Relaxed structures from a DFT study of Mo(C6H6)(CO)3 adsorbed on Mo(110)

They can include metastable forms and reference structures, such as a clean host or a free molecule. Learned potentials proposed many of the starting structures, and made any amorphous part.

A slab (C9H6Mo101O3), relaxed in rev-vdW-DF2 with the first 50 atoms held:
119
Lattice="13.6343 0 0 -4.5448 12.8545 0 0 0 25" pbc="T T F"
Mo 0 0 6
Mo 2.727 0 6
Mo 5.454 0 6
Mo 8.181 0 6
Mo 10.907 0 6
Mo -0.909 2.571 6
Mo 1.818 2.571 6
Mo 4.545 2.571 6
Mo 7.272 2.571 6
Mo 9.998 2.571 6
Mo -1.818 5.142 6
Mo 0.909 5.142 6
Mo 3.636 5.142 6
Mo 6.363 5.142 6
Mo 9.089 5.142 6
Mo -2.727 7.713 6
Mo 0 7.713 6
Mo 2.727 7.713 6
Mo 5.454 7.713 6
Mo 8.181 7.713 6
Mo -3.636 10.284 6
Mo -0.909 10.284 6
Mo 1.818 10.284 6
Mo 4.545 10.284 6
Mo 7.272 10.284 6
Mo 0.909 1.286 8.226
Mo 3.636 1.286 8.226
Mo 6.363 1.286 8.226
Mo 9.089 1.286 8.226
Mo 11.816 1.286 8.226
Mo 0 3.856 8.226
Mo 2.727 3.856 8.226
Mo 5.454 3.856 8.226
Mo 8.181 3.856 8.226
Mo 10.907 3.856 8.226
Mo -0.909 6.427 8.226
Mo 1.818 6.427 8.226
Mo 4.545 6.427 8.226
Mo 7.272 6.427 8.226
Mo 9.999 6.427 8.226
Mo -1.818 8.998 8.226
Mo 0.909 8.998 8.226
Mo 3.636 8.998 8.226
Mo 6.363 8.998 8.226
Mo 9.089 8.998 8.226
Mo -2.727 11.569 8.226
Mo 0 11.569 8.226
Mo 2.727 11.569 8.226
Mo 5.454 11.569 8.226
Mo 8.181 11.569 8.226
Mo 0.005 -0.001 10.448
Mo 8.196 0.041 10.418
Mo -0.9 2.572 10.449
Mo 1.83 2.563 10.447
Mo 7.285 2.581 10.442
Mo 10.021 2.604 10.425
Mo 0.911 5.132 10.449
Mo 3.638 5.138 10.448
Mo -0.025 7.68 10.425
Mo -0.915 10.268 10.443
Mo 1.784 10.255 10.418
Mo 10.909 0.001 10.469
Mo 4.575 2.558 10.473
Mo 6.362 5.14 10.462
Mo 11.814 5.143 10.462
Mo 9.087 5.154 10.456
Mo 2.726 7.711 10.468
Mo 5.444 7.725 10.464
Mo 8.17 7.72 10.461
Mo 10.895 7.712 10.456
Mo -3.635 10.285 10.462
Mo 4.556 10.276 10.475
Mo 7.257 10.289 10.464
Mo -1.796 12.83 10.473
Mo 0.915 12.85 10.526
Mo 2.8 11.514 12.517
Mo 0.883 1.275 12.591
Mo 9.122 1.344 12.588
Mo 11.879 1.312 12.569
Mo 8.184 3.837 12.582
Mo -0.004 3.859 12.59
Mo 2.729 3.885 12.591
Mo 5.473 3.854 12.584
Mo 10.909 3.868 12.575
Mo -0.92 6.422 12.575
Mo 1.813 6.359 12.568
Mo 4.537 6.44 12.599
Mo 7.259 6.432 12.59
Mo 9.984 6.437 12.598
Mo 0.864 8.949 12.587
Mo -1.798 9.002 12.582
Mo 6.324 9.026 12.615
Mo 9.081 9.009 12.59
Mo -2.719 11.552 12.584
Mo 8.166 11.572 12.599
Mo 3.536 1.356 12.663
Mo 3.63 8.918 12.715
Mo 5.527 11.601 12.715
Mo 6.397 1.281 12.807
Mo 0.015 11.538 12.811
C 7.938 0.102 14.013
C 1.64 10.476 14.019
C 4.756 0.489 14.247
O 9.271 0.127 14.331
O 2.058 9.207 14.329
O 3.786 1.191 14.752
Mo 1.762 12.252 15.056
H 4.327 11.585 16.698
H 8.183 1.135 16.794
H 2.588 9.784 16.774
C 3.277 11.84 16.843
C 7.428 0.354 16.891
C 2.298 10.828 16.886
C 6.062 0.696 17.023
H 5.753 1.741 17.019
H 0.165 10.384 16.967
C 0.921 11.169 16.989
C 0.533 12.527 17.06
H -0.522 12.797 17.081

A slab (C9H6Mo101O3), relaxed in rev-vdW-DF2 with the first 50 atoms held:
119
Lattice="13.6343 0 0 -4.5448 12.8545 0 0 0 25" pbc="T T F"
Mo 0 0 6
Mo 2.727 0 6
Mo 5.454 0 6
Mo 8.181 0 6
Mo 10.907 0 6
Mo -0.909 2.571 6
Mo 1.818 2.571 6
Mo 4.545 2.571 6
Mo 7.272 2.571 6
Mo 9.998 2.571 6
Mo -1.818 5.142 6
Mo 0.909 5.142 6
Mo 3.636 5.142 6
Mo 6.363 5.142 6
Mo 9.089 5.142 6
Mo -2.727 7.713 6
Mo 0 7.713 6
Mo 2.727 7.713 6
Mo 5.454 7.713 6
Mo 8.181 7.713 6
Mo -3.636 10.284 6
Mo -0.909 10.284 6
Mo 1.818 10.284 6
Mo 4.545 10.284 6
Mo 7.272 10.284 6
Mo 0.909 1.286 8.226
Mo 3.636 1.286 8.226
Mo 6.363 1.286 8.226
Mo 9.089 1.286 8.226
Mo 11.816 1.286 8.226
Mo 0 3.856 8.226
Mo 2.727 3.856 8.226
Mo 5.454 3.856 8.226
Mo 8.181 3.856 8.226
Mo 10.907 3.856 8.226
Mo -0.909 6.427 8.226
Mo 1.818 6.427 8.226
Mo 4.545 6.427 8.226
Mo 7.272 6.427 8.226
Mo 9.999 6.427 8.226
Mo -1.818 8.998 8.226
Mo 0.909 8.998 8.226
Mo 3.636 8.998 8.226
Mo 6.363 8.998 8.226
Mo 9.089 8.998 8.226
Mo -2.727 11.569 8.226
Mo 0 11.569 8.226
Mo 2.727 11.569 8.226
Mo 5.454 11.569 8.226
Mo 8.181 11.569 8.226
Mo 4.512 2.543 10.418
Mo 1.812 2.555 10.442
Mo -1.813 5.141 10.448
Mo 6.378 5.183 10.418
Mo -2.717 7.714 10.449
Mo 0.012 7.704 10.447
Mo 5.467 7.723 10.443
Mo 8.203 7.747 10.425
Mo -0.907 10.274 10.449
Mo 1.82 10.279 10.448
Mo -1.842 12.822 10.425
Mo 8.17 0.012 10.464
Mo 10.896 0.008 10.461
Mo -0.908 2.573 10.462
Mo 7.282 2.563 10.475
Mo 9.983 2.576 10.464
Mo 0.931 5.118 10.473
Mo 3.642 5.138 10.526
Mo 9.091 5.143 10.469
Mo 2.757 7.7 10.473
Mo 4.543 10.282 10.462
Mo 7.269 10.296 10.456
Mo 9.996 10.285 10.462
Mo 0.908 12.853 10.469
Mo 9.077 12.853 10.456
Mo 5.53 3.805 12.517
Mo 3.591 1.235 12.588
Mo 0.928 1.289 12.582
Mo 9.05 1.313 12.615
Mo 11.808 1.296 12.59
Mo 0.008 3.839 12.584
Mo 10.893 3.859 12.599
Mo -0.936 6.416 12.591
Mo 7.303 6.486 12.588
Mo 10.061 6.454 12.568
Mo -1.822 9.001 12.59
Mo 0.911 9.026 12.591
Mo 3.654 8.996 12.584
Mo 6.366 8.979 12.582
Mo 9.091 9.01 12.575
Mo -0.004 11.501 12.569
Mo -2.737 11.563 12.575
Mo 2.719 11.581 12.599
Mo 5.441 11.574 12.59
Mo 8.166 11.579 12.598
Mo 6.357 1.206 12.715
Mo 8.254 3.889 12.715
Mo 1.718 6.497 12.663
Mo 2.742 3.825 12.807
Mo 4.579 6.424 12.81
C 4.367 2.764 14.013
C 6.122 5.246 14.019
C 2.941 5.636 14.246
O 4.786 1.499 14.331
O 7.456 5.274 14.331
O 1.958 6.319 14.752
Mo 4.486 4.538 15.055
H 5.866 2.284 16.713
H 3.366 2.253 16.813
H 7.093 4.468 16.77
C 3.897 3.201 16.902
C 5.321 3.217 16.851
C 6.009 4.445 16.883
H 5.82 6.617 16.943
H 2.087 4.407 17.019
C 3.177 4.412 17.024
C 5.286 5.668 16.976
C 3.874 5.649 17.052
H 3.31 6.582 17.067

A slab (C9H6Mo101O3), relaxed in rev-vdW-DF2 with the first 50 atoms held:
119
Lattice="13.6343 0 0 -4.5448 12.8545 0 0 0 25" pbc="T T F"
Mo 0 0 6
Mo 2.727 0 6
Mo 5.454 0 6
Mo 8.181 0 6
Mo 10.907 0 6
Mo -0.909 2.571 6
Mo 1.818 2.571 6
Mo 4.545 2.571 6
Mo 7.272 2.571 6
Mo 9.998 2.571 6
Mo -1.818 5.142 6
Mo 0.909 5.142 6
Mo 3.636 5.142 6
Mo 6.363 5.142 6
Mo 9.089 5.142 6
Mo -2.727 7.713 6
Mo 0 7.713 6
Mo 2.727 7.713 6
Mo 5.454 7.713 6
Mo 8.181 7.713 6
Mo -3.636 10.284 6
Mo -0.909 10.284 6
Mo 1.818 10.284 6
Mo 4.545 10.284 6
Mo 7.272 10.284 6
Mo 0.909 1.286 8.226
Mo 3.636 1.286 8.226
Mo 6.363 1.286 8.226
Mo 9.089 1.286 8.226
Mo 11.816 1.286 8.226
Mo 0 3.856 8.226
Mo 2.727 3.856 8.226
Mo 5.454 3.856 8.226
Mo 8.181 3.856 8.226
Mo 10.907 3.856 8.226
Mo -0.909 6.427 8.226
Mo 1.818 6.427 8.226
Mo 4.545 6.427 8.226
Mo 7.272 6.427 8.226
Mo 9.999 6.427 8.226
Mo -1.818 8.998 8.226
Mo 0.909 8.998 8.226
Mo 3.636 8.998 8.226
Mo 6.363 8.998 8.226
Mo 9.089 8.998 8.226
Mo -2.727 11.569 8.226
Mo 0 11.569 8.226
Mo 2.727 11.569 8.226
Mo 5.454 11.569 8.226
Mo 8.181 11.569 8.226
Mo 7.295 2.608 10.429
Mo 12.72 2.574 10.448
Mo 6.389 5.166 10.417
Mo 9.118 5.17 10.431
Mo 2.723 7.716 10.448
Mo -0.926 10.246 10.431
Mo -1.832 12.821 10.417
Mo 0.882 12.82 10.428
Mo 8.181 0 10.482
Mo 10.885 0.013 10.47
Mo 13.624 -0.001 10.461
Mo 1.824 2.553 10.455
Mo 4.545 2.57 10.492
Mo 9.989 2.579 10.484
Mo -1.798 5.132 10.461
Mo 0.947 5.115 10.484
Mo 3.655 5.141 10.455
Mo -2.721 7.709 10.465
Mo 0.016 7.697 10.462
Mo 5.451 7.722 10.462
Mo 8.187 7.727 10.455
Mo 1.807 10.289 10.484
Mo 4.524 10.3 10.47
Mo 7.257 10.294 10.466
Mo 9.987 10.273 10.455
Mo 6.377 1.275 12.508
Mo 0.901 1.233 12.552
Mo 3.545 1.17 12.641
Mo 11.788 1.3 12.595
Mo 0.036 3.861 12.646
Mo 8.183 3.894 12.642
Mo 10.96 3.87 12.588
Mo 5.531 3.98 12.642
Mo -0.895 6.417 12.597
Mo 1.826 6.389 12.648
Mo 7.314 6.447 12.565
Mo 10.016 6.424 12.589
Mo 4.591 6.451 12.552
Mo 0.913 8.943 12.588
Mo -1.809 8.982 12.589
Mo 3.613 9.019 12.596
Mo 6.356 9.028 12.597
Mo 9.081 9.004 12.598
Mo -2.732 11.521 12.564
Mo -0.035 11.553 12.641
Mo 5.414 11.597 12.62
Mo 8.15 11.565 12.597
Mo 9.121 1.31 12.718
Mo 2.714 11.531 12.718
Mo 2.749 3.84 12.755
C 5.059 0.384 14.036
C 6.776 2.814 14.038
O 8.088 2.658 14.373
O 1.1 12.054 14.372
C 1.573 3.761 14.638
C 2.425 4.962 14.645
Mo 4.842 2.358 14.729
H 0.467 3.921 14.802
H 1.906 5.952 14.809
H 1.531 1.657 15.267
C 2.14 2.57 15.287
C 3.73 4.818 15.304
H 4.389 5.695 15.296
C 5.94 1.585 16.222
C 3.149 2.654 16.279
C 3.978 3.83 16.29
O 6.596 1.123 17.05
H 3.21 1.902 17.066
H 4.698 4.017 17.086

A slab (C9H6Mo101O3), relaxed in rev-vdW-DF2 with the first 50 atoms held:
119
Lattice="13.6343 0 0 -4.5448 12.8545 0 0 0 25" pbc="T T F"
Mo 0 0 6
Mo 2.727 0 6
Mo 5.454 0 6
Mo 8.181 0 6
Mo 10.907 0 6
Mo -0.909 2.571 6
Mo 1.818 2.571 6
Mo 4.545 2.571 6
Mo 7.272 2.571 6
Mo 9.998 2.571 6
Mo -1.818 5.142 6
Mo 0.909 5.142 6
Mo 3.636 5.142 6
Mo 6.363 5.142 6
Mo 9.089 5.142 6
Mo -2.727 7.713 6
Mo 0 7.713 6
Mo 2.727 7.713 6
Mo 5.454 7.713 6
Mo 8.181 7.713 6
Mo -3.636 10.284 6
Mo -0.909 10.284 6
Mo 1.818 10.284 6
Mo 4.545 10.284 6
Mo 7.272 10.284 6
Mo 0.909 1.286 8.226
Mo 3.636 1.286 8.226
Mo 6.363 1.286 8.226
Mo 9.089 1.286 8.226
Mo 11.816 1.286 8.226
Mo 0 3.856 8.226
Mo 2.727 3.856 8.226
Mo 5.454 3.856 8.226
Mo 8.181 3.856 8.226
Mo 10.907 3.856 8.226
Mo -0.909 6.427 8.226
Mo 1.818 6.427 8.226
Mo 4.545 6.427 8.226
Mo 7.272 6.427 8.226
Mo 9.999 6.427 8.226
Mo -1.818 8.998 8.226
Mo 0.909 8.998 8.226
Mo 3.636 8.998 8.226
Mo 6.363 8.998 8.226
Mo 9.089 8.998 8.226
Mo -2.727 11.569 8.226
Mo 0 11.569 8.226
Mo 2.727 11.569 8.226
Mo 5.454 11.569 8.226
Mo 8.181 11.569 8.226
Mo 2.74 0.035 10.442
Mo 9.99 2.548 10.438
Mo 6.334 5.113 10.425
Mo 9.069 5.104 10.413
Mo 0.037 7.743 10.406
Mo 2.734 7.714 10.443
Mo 8.163 7.689 10.432
Mo -3.599 10.322 10.431
Mo -0.88 10.321 10.427
Mo 1.848 10.298 10.447
Mo 5.463 0.011 10.456
Mo 1.789 2.593 10.472
Mo 4.532 2.574 10.465
Mo 7.26 2.551 10.453
Mo 12.707 2.586 10.486
Mo 3.614 5.14 10.46
Mo 11.793 5.14 10.469
Mo 0.873 5.16 10.488
Mo -2.724 7.723 10.482
Mo 5.461 7.707 10.475
Mo 4.573 10.275 10.468
Mo 7.292 10.276 10.493
Mo 3.649 12.849 10.463
Mo 6.379 12.836 10.464
Mo -4.534 12.851 10.482
Mo 8.156 3.823 12.548
Mo 0.88 1.325 12.603
Mo 3.612 1.291 12.593
Mo 6.355 1.28 12.592
Mo 9.114 1.272 12.582
Mo 11.824 1.25 12.594
Mo 5.425 3.843 12.585
Mo 2.686 3.857 12.607
Mo 1.804 6.447 12.61
Mo 4.497 6.396 12.569
Mo 7.237 6.377 12.621
Mo -0.888 6.58 12.643
Mo 0.994 9.016 12.575
Mo 3.653 8.988 12.611
Mo 9.118 8.979 12.579
Mo -1.649 9.078 12.624
Mo 5.48 11.527 12.614
Mo 0.019 11.601 12.563
Mo 2.762 11.579 12.602
Mo -0.025 3.849 12.722
Mo 10.855 3.858 12.679
Mo 9.872 6.319 12.658
Mo 6.304 8.952 12.72
Mo -2.703 11.598 12.656
Mo 8.171 11.576 12.675
C 11.484 5.678 13.962
C 8.557 7.549 14.018
C -3.068 9.706 13.993
O 9.798 10.785 14.328
O 11.914 4.463 14.433
O 7.261 7.563 14.418
Mo 10.525 7.654 14.85
H -0.936 6.177 16.497
H -0.613 8.676 16.457
C -1.79 6.845 16.609
C -1.608 8.253 16.588
H -2.607 10.185 16.622
H 10.408 5.214 16.729
C -2.739 9.105 16.676
C 10.538 6.296 16.758
H 8.406 6.726 16.823
C 9.412 7.146 16.795
C 9.586 8.565 16.752
H 8.718 9.224 16.751
